Relaxed structures from a DFT study of an O vacancy near the interface of SiO2 on Si(001)

They can include metastable forms and reference structures, such as a clean host or a free molecule. Learned potentials proposed many of the starting structures, and made any amorphous part.

A reaction's end (H8O85Si166), relaxed in HSE06:
259
Lattice="12.1738 0 0 0 12.1738 0 -0.3008 0.1299 29.8115" pbc="T T T"
O 0.968 8.331 0.02
O 5.991 6.057 0.143
Si 9.363 11.261 0.126
O 3.822 1.364 0.251
Si 2.464 8.954 0.407
O 10.428 10.11 0.493
Si 2.266 0.922 0.557
Si 11.723 7.683 0.634
Si 5.295 1.906 0.733
Si 4.5 5.543 0.658
Si 7.474 6.598 0.711
Si 7.127 10.557 0.654
Si 11.91 3.899 0.761
Si 9.567 3.283 0.928
O 9.872 0.315 1.027
Si 2.325 10.976 1.693
Si 3.524 7.337 1.823
Si 6.121 0.063 1.95
Si 10.913 9.434 1.927
Si 1.12 2.425 1.97
Si 12.103 5.871 1.985
Si 7.215 8.579 1.951
Si 4.823 3.726 2.091
Si 8.422 4.954 2.073
Si 9.664 1.39 2.242
Si 5.33 7.996 3.243
Si 0.523 10.404 3.173
Si 4.177 11.544 3.155
Si 2.922 3.129 3.33
Si 1.772 6.632 3.257
Si 9.052 9.079 3.339
Si 6.646 4.264 3.428
Si 10.264 5.544 3.401
Si 7.811 0.672 3.452
Si 11.591 1.765 3.462
Si 1.134 8.534 4.544
Si 3.551 1.204 4.564
Si 5.997 6.165 4.64
Si 4.756 9.786 4.632
Si 10.89 3.663 4.697
Si 2.369 4.91 4.724
Si 8.452 10.942 4.676
Si -0.041 12.091 4.731
Si 7.211 2.463 4.8
Si 9.665 7.331 4.768
Si 1.79 0.589 6.018
Si 5.335 1.813 6.019
Si 0.532 4.288 6.049
Si 4.21 5.516 6.035
Si 11.537 7.952 6.021
Si 2.937 9.136 5.973
Si 6.602 10.345 6.006
Si 10.27 11.534 6.05
Si 9.077 3.052 6.075
Si 7.808 6.713 6.05
Si 9.676 1.206 7.391
Si 1.157 2.435 7.363
Si 4.784 3.66 7.368
Si 8.439 4.881 7.401
Si -0.063 6.114 7.391
Si 3.575 7.335 7.375
Si 7.209 8.532 7.394
Si 10.889 9.733 7.416
Si 2.37 10.946 7.377
Si 5.992 12.171 7.366
Si 7.825 0.611 8.717
Si 11.505 1.831 8.727
Si 2.974 3.057 8.728
Si 6.611 4.245 8.737
Si 10.278 5.494 8.737
Si 1.766 6.697 8.743
Si 9.045 9.108 8.749
Si 0.544 10.37 8.748
Si 4.188 11.549 8.738
Si 5.399 7.916 8.757
Si 3.588 1.227 10.075
Si 7.233 2.431 10.093
Si 10.904 3.66 10.088
Si 2.388 4.868 10.104
Si 6 6.064 10.107
Si 9.641 7.275 10.116
Si 1.139 8.524 10.077
Si 4.804 9.744 10.105
Si 8.43 10.956 10.064
Si -0.064 12.203 10.098
Si 1.769 0.643 11.444
Si 5.409 1.82 11.449
Si 9.063 3.062 11.435
Si 0.576 4.235 11.449
Si 11.488 7.895 11.425
Si 2.97 9.108 11.42
Si 10.254 11.575 11.4
Si 4.199 5.457 11.501
Si 7.819 6.647 11.485
Si 6.626 10.373 11.457
Si 10.842 9.737 12.725
Si 2.366 10.95 12.72
Si 9.655 1.224 12.757
Si -0.025 6.069 12.764
Si 3.574 7.314 12.818
Si 7.204 8.518 12.772
Si 6.027 12.203 12.835
Si 1.194 2.441 12.87
Si 4.819 3.61 12.857
Si 8.441 4.822 12.879
Si 0.529 10.31 14.008
Si 11.477 1.773 14.112
Si 10.357 5.454 14.117
Si 9.015 9.162 14.091
Si 4.158 11.534 14.107
Si 7.86 0.719 14.19
Si 1.766 6.66 14.175
Si 5.396 7.951 14.16
Si 3.042 2.999 14.283
Si 6.603 4.192 14.286
Si 9.751 7.346 15.376
Si 1.13 8.539 15.425
Si 8.407 11.014 15.445
Si -0.096 12.078 15.389
Si 10.883 3.572 15.469
Si 5.998 6.133 15.492
Si 4.798 9.774 15.531
Si 3.6 1.079 15.6
Si 2.47 4.891 15.589
Si 7.188 2.381 15.794
Si 7.98 6.598 16.637
Si 0.556 4.227 16.746
Si 11.38 8.34 16.747
Si 10.339 11.285 16.732
Si 1.777 0.086 16.768
Si 2.848 9.349 16.78
Si 6.462 10.911 16.77
Si 8.968 3.577 16.895
Si 5.534 1.027 16.991
H -0.127 5.517 17.008
Si 4.291 5.557 16.991
O 8.409 5.099 17.132
O 10.806 9.79 17.224
O 2.312 10.804 17.295
H 4.756 4.323 17.692
O 7.887 7.646 17.883
H 10.127 12.134 17.933
O 1.244 0.787 18.14
O 0.943 3.373 18.105
O 11.753 7.618 18.136
O 3.08 8.403 18.107
O 6.897 10.157 18.176
O 9.474 3.246 18.415
H 1.234 5.696 18.586
Si 4.15 7.287 18.623
Si 7.043 8.667 18.802
O 5.552 8.062 18.897
Si 1.527 2.134 18.972
Si 0.029 6.378 19.052
Si 4.55 1.349 19.182
O 3.147 2.218 19.176
O 10.881 5.445 19.21
Si 9.864 4.267 19.628
O 4.236 12.033 19.798
O 3.762 6.678 20.086
O 5.589 2.103 20.173
O 7.826 8.791 20.21
O 8.542 4.891 20.309
O 0.733 2.027 20.385
O 0.601 6.999 20.408
O 10.634 3.362 20.68
H 2.036 11.111 20.668
O 6.141 5.782 20.772
O 7.976 1.337 21.019
Si 3.402 11.447 21.078
O 10.617 0.816 21.161
Si 11.527 2.165 21.223
O 8.806 11.067 21.156
Si 4.747 6.38 21.345
Si 6.582 2.025 21.449
Si 7.387 4.993 21.424
Si 8.061 9.688 21.539
Si 9.127 0.389 21.647
O 4.045 10.103 21.723
O 6.902 3.531 21.923
Si 0.527 7.225 21.975
H 2.054 8.88 21.958
O 5.068 7.741 22.148
O 3.372 0.419 22.214
O 11.226 7.826 22.204
O 6.601 9.95 22.17
O 4.077 5.256 22.286
O 1.723 8.169 22.508
Si 5.178 9.295 22.552
O 5.875 1.187 22.655
O 0.658 5.799 22.729
O 7.845 5.82 22.74
O 8.97 8.987 22.663
O 11.811 2.594 22.759
Si 4.35 1.208 23.223
O 3.878 2.742 23.191
O 9.024 0.536 23.258
O 10.02 4.577 23.27
Si 10.238 8.296 23.364
Si 3.885 4.296 23.566
Si 11.03 3.475 23.88
Si 8.96 5.625 23.893
O 2.466 4.616 24.239
Si 1.043 5.337 24.22
O 9.687 7.03 24.212
O 5.01 9.445 24.162
O 11.114 9.239 24.349
O 11.271 0.218 24.512
Si 9.822 0.919 24.601
O 4.23 0.499 24.684
O 5.036 4.553 24.679
O 10.094 2.5 24.762
O -0.041 4.258 24.762
O 1.674 12.021 24.987
O 1.063 6.651 25.133
O 4.811 7.086 25.133
O 8.338 5.068 25.267
Si 5.433 8.541 25.443
O 7.053 8.541 25.641
Si 0.206 12.179 25.652
Si 3.073 0.139 25.764
O 9.004 0.428 25.883
Si 4.93 5.653 25.86
Si 11.133 9.429 25.961
O 9.561 9.465 26.302
O -0.252 10.791 26.385
Si 1.096 7.404 26.549
O 2.24 8.546 26.521
O 0.308 1.348 26.592
O 2.901 1.427 26.736
O 11.853 8.18 26.715
Si 8.018 9.287 26.715
O 3.294 11.038 26.728
Si 7.723 5.086 26.752
O 3.651 5.291 26.758
O 6.259 5.762 26.758
O 4.794 9.017 26.856
O 7.402 10.773 26.893
O 7.428 3.582 27.235
Si 8.252 12.112 27.206
Si 3.305 9.512 27.254
Si 1.556 1.96 27.472
O 1.747 3.581 27.626
O 8.715 5.906 27.741
O 1.395 6.249 27.668
O 7.264 1.067 27.773
Si 2.481 5.033 27.831
O 8.066 8.461 28.101
Si 7.278 2.534 28.44
O 9.309 11.759 28.376
Si 8.716 7.147 28.814
O 3.011 9.41 28.846
O 1.285 1.242 28.9
H -0.172 4.247 29.16
H 6.025 10.474 29.234
O 5.894 2.604 29.287
O 3.194 5.145 29.28
O 10.248 7.437 29.329
O 8.557 2.813 29.377

A reaction's end (H6O85Si166), relaxed in HSE06:
257
Lattice="12.1738 0 0 0 12.1738 0 -0.3008 0.1299 29.8115" pbc="T T T"
O 0.966 8.334 0.04
O 5.975 6.095 0.126
Si 9.371 11.266 0.142
O 3.819 1.384 0.255
Si 2.46 8.959 0.423
O 10.43 10.117 0.527
Si 2.268 0.927 0.573
Si 4.484 5.569 0.639
Si 5.3 1.921 0.718
Si 7.462 6.64 0.688
Si 11.727 7.689 0.666
Si 7.128 10.581 0.66
Si 11.908 3.922 0.772
Si 9.561 3.304 0.929
O 9.868 0.335 1.031
Si 2.325 10.988 1.712
Si 3.518 7.35 1.84
Si 6.117 0.087 1.955
Si 1.117 2.443 1.975
Si 12.101 5.883 2.018
Si 7.206 8.604 1.959
Si 10.912 9.442 1.96
Si 4.824 3.751 2.072
Si 8.414 4.991 2.059
Si 9.658 1.412 2.245
Si 0.518 10.428 3.196
Si 4.174 11.57 3.171
Si 2.923 3.158 3.328
Si 1.768 6.657 3.283
Si 5.322 8.024 3.259
Si 6.638 4.303 3.423
Si 10.245 5.574 3.414
Si 9.038 9.106 3.36
Si 7.803 0.703 3.462
Si 11.582 1.795 3.47
Si 3.542 1.237 4.576
Si 1.126 8.562 4.57
Si 10.873 3.693 4.71
Si 2.365 4.931 4.739
Si 5.988 6.196 4.658
Si 4.747 9.816 4.652
Si 8.436 10.976 4.695
Si 12.118 12.124 4.748
Si 7.198 2.502 4.804
Si 9.648 7.359 4.789
Si 1.775 0.63 6.032
Si 5.324 1.854 6.034
Si 11.519 7.99 6.043
Si 2.926 9.173 5.998
Si 6.586 10.385 6.033
Si 9.058 3.091 6.092
Si 0.517 4.323 6.06
Si 4.199 5.548 6.055
Si 7.793 6.753 6.08
Si 10.251 11.576 6.071
Si 5.972 0.042 7.393
Si 9.652 1.251 7.417
Si 1.136 2.474 7.382
Si 4.77 3.696 7.394
Si 8.421 4.918 7.428
Si 12.094 6.151 7.406
Si 3.56 7.369 7.397
Si 7.196 8.578 7.428
Si 10.871 9.777 7.439
Si 2.349 10.989 7.397
Si 2.95 3.101 8.75
Si 7.8 0.665 8.753
Si 11.482 1.88 8.752
Si 6.592 4.287 8.771
Si 10.261 5.54 8.761
Si 1.743 6.742 8.763
Si 5.379 7.956 8.783
Si 9.032 9.169 8.788
Si 0.521 10.422 8.774
Si 4.159 11.601 8.764
Si -0.086 0.085 10.131
Si 3.553 1.277 10.109
Si 7.204 2.48 10.142
Si 10.883 3.71 10.118
Si 2.356 4.913 10.126
Si 5.977 6.106 10.14
Si 9.623 7.324 10.141
Si 1.112 8.57 10.098
Si 4.772 9.789 10.122
Si 8.422 11.027 10.113
Si 2.934 9.163 11.445
Si 1.733 0.71 11.492
Si 5.36 1.88 11.493
Si 9.046 3.114 11.475
Si 0.55 4.287 11.489
Si 4.158 5.509 11.523
Si 7.803 6.694 11.513
Si 11.464 7.948 11.456
Si 6.593 10.425 11.465
Si 10.245 11.664 11.467
Si 2.331 11.006 12.749
Si 5.994 0.071 12.849
Si -0.056 6.121 12.804
Si 3.529 7.364 12.839
Si 7.17 8.573 12.777
Si 10.818 9.794 12.755
Si 9.675 1.329 12.852
Si 1.157 2.508 12.938
Si 4.743 3.674 12.905
Si 8.42 4.869 12.916
Si 0.492 10.387 14.048
Si 8.974 9.221 14.099
Si 4.123 11.593 14.131
Si 7.834 0.756 14.188
Si 10.335 5.508 14.172
Si 1.727 6.727 14.219
Si 5.359 8.004 14.156
Si 11.475 1.928 14.278
Si 6.553 4.241 14.284
Si 2.97 3.087 14.38
Si 9.689 7.402 15.378
Si 5.959 6.188 15.481
Si 1.085 8.607 15.459
Si 4.763 9.815 15.534
Si 8.389 11.064 15.461
Si -0.122 12.146 15.454
Si 3.566 1.131 15.639
Si 7.131 2.409 15.749
Si 10.923 3.773 15.693
Si 2.379 5.002 15.713
Si 7.928 6.616 16.639
Si 11.317 8.376 16.75
Si 1.769 0.108 16.816
Si 2.83 9.371 16.805
Si 6.433 10.949 16.759
Si 10.31 11.318 16.781
Si 8.859 3.583 16.887
Si 5.523 1.058 16.995
Si 4.288 5.602 17.007
Si 0.57 4.485 17.149
O 8.255 5.09 17.127
O 10.774 9.819 17.279
O 2.318 10.827 17.329
H 4.751 4.357 17.689
O 7.843 7.672 17.877
H 10.076 12.154 17.986
O 11.639 7.54 18.101
O 3.07 8.415 18.128
O 1.259 0.779 18.205
O 1.102 3.364 18.229
O 6.863 10.19 18.16
O 9.163 3.101 18.422
Si 4.158 7.315 18.641
Si 11.82 6.046 18.676
Si 7.024 8.71 18.794
O 10.343 5.441 18.962
O 5.54 8.099 18.95
Si 1.601 2.089 19.067
Si 4.617 1.316 19.215
O 3.211 2.16 19.267
Si 9.648 4.126 19.588
O 4.337 11.996 19.818
O 0.447 6.162 20.073
O 3.738 6.727 20.12
O 5.647 2.095 20.191
O 7.832 8.851 20.178
O 10.761 3.37 20.446
O 0.795 1.956 20.464
O 8.415 4.63 20.468
H 2.156 10.971 20.624
O 6.088 5.731 20.794
H 2.4 7.874 20.952
O 8.018 1.474 21.108
Si 3.486 11.37 21.075
O 10.597 0.851 21.153
Si 11.537 2.178 21.176
O 8.705 11.15 21.164
Si 4.715 6.351 21.381
Si 6.559 2.016 21.52
Si 7.266 4.916 21.537
Si 0.536 6.868 21.528
O 1.659 8.022 21.544
Si 8.136 9.685 21.527
Si 9.118 0.439 21.68
O 4.255 10.095 21.703
O 11.322 7.561 21.967
O 6.707 3.511 22.111
O 3.37 0.333 22.223
O 5.05 7.68 22.218
O 4.014 5.217 22.287
O 9.245 8.994 22.445
O 6.757 9.756 22.352
O 5.876 1.066 22.65
O 0.843 5.669 22.572
Si 5.256 9.233 22.613
O 11.77 2.655 22.701
O 7.756 5.812 22.792
Si 10.427 8.18 23.148
Si 4.353 1.126 23.222
O 3.914 2.672 23.171
O 9.946 4.541 23.192
O 9.046 0.547 23.294
Si 3.891 4.223 23.558
Si 11.01 3.515 23.837
Si 8.956 5.63 23.86
Si 1.106 5.318 24.115
O 9.758 7.011 24.052
O 11.313 9.095 24.157
O 4.996 9.405 24.208
O 2.471 4.495 24.257
O 11.323 0.245 24.463
Si 9.879 0.945 24.61
O 5.056 4.522 24.647
O 4.261 0.455 24.7
O -0.078 4.361 24.68
O 10.142 2.529 24.769
O 1.192 6.676 24.97
O 1.719 11.992 24.962
O 4.8 7.045 25.174
O 8.425 5.116 25.288
Si 5.437 8.497 25.479
O 7.06 8.49 25.63
Si 0.242 12.133 25.602
Si 11.195 9.334 25.766
Si 3.1 12.271 25.77
O 9.11 0.461 25.922
Si 4.955 5.594 25.854
O 9.605 9.39 26.038
O -0.229 10.704 26.239
Si 1.142 7.355 26.431
O 2.27 8.511 26.508
O 0.333 1.267 26.594
O 11.879 8.097 26.575
Si 8.104 9.261 26.607
O 6.293 5.715 26.736
O 3.309 10.996 26.734
O 2.92 1.379 26.751
Si 7.768 5.066 26.754
O 3.701 5.179 26.762
O 7.508 10.754 26.807
O 4.817 8.978 26.899
O 7.481 3.546 27.204
Si 8.315 12.099 27.198
Si 3.318 9.475 27.267
Si 1.567 1.903 27.478
O 1.403 6.175 27.529
O 1.755 3.525 27.637
O 7.304 1.035 27.773
Si 2.49 4.982 27.799
O 8.726 5.877 27.782
O 8.216 8.482 28.015
Si 7.299 2.513 28.423
O 9.341 11.725 28.388
Si 8.745 7.161 28.802
O 1.284 1.203 28.912
O 3.001 9.389 28.854
H -0.167 4.291 29.175
H 6.044 10.495 29.228
O 5.902 2.586 29.256
O 3.163 5.184 29.264
O 8.557 2.819 29.382
O 10.266 7.423 29.358
